Relaxed crystal structures

CsDyZnTe3 (Cmcm), relaxed in PBE:
{"group": "Cmcm", "cell": {"a": 4.435, "b": 17.343, "c": 11.73}, "sites": [["Cs", "4c", 0, 0.2521, 0.25], ["Dy", "4a", 0, 0, 0], ["Zn", "4c", 0, 0.5353, 0.25], ["Te", "4c", 0, 0.9398, 0.25], ["Te", "8f", 0, 0.3819, 0.5591]]}

K2PtTe2 (Immm), relaxed in PBE:
{"group": "Immm", "cell": {"a": 10.484, "b": 7.964, "c": 4.031}, "sites": [["K", "4f", 0.2933, 0, 0.5], ["Pt", "2a", 0, 0, 0], ["Te", "4h", 0, 0.2205, 0.5]]}

Cs2HfTe3 (C2/c), relaxed in PBE:
{"group": "C2/c", "cell": {"a": 14.209, "b": 10.197, "c": 7.739, "beta": 93.17}, "sites": [["Cs", "8f", 0.1542, 0.1654, 0.2208], ["Hf", "4e", 0, 0.5806, 0.25], ["Te", "4e", 0, 0.8452, 0.25], ["Te", "8f", 0.1375, 0.4847, 0.5009]]}

Cs2Cu2ZrTe4 (P42/mcm), relaxed in PBE:
{"group": "P4_2/mcm", "cell": {"a": 6.326, "c": 15.681}, "sites": [["Cs", "4j", 0.2488, 0.2488, 0.5], ["Zr", "2b", 0, 0, 0.25], ["Cu", "4e", 0, 0.5, 0.25], ["Te", "8o", 0.257, 0.257, 0.1543]]}

Cs2AgTaTe4 (Fddd), relaxed in PBE:
{"group": "Fddd", "origin": 1, "cell": {"a": 6.407, "b": 15.757, "c": 27.556}, "sites": [["Cs", "16g", 0, 0, 0.319], ["Ta", "8a", 0, 0, 0], ["Ag", "8b", 0, 0, 0.5], ["Te", "32h", 0.2278, 0.0988, 0.0566]]}
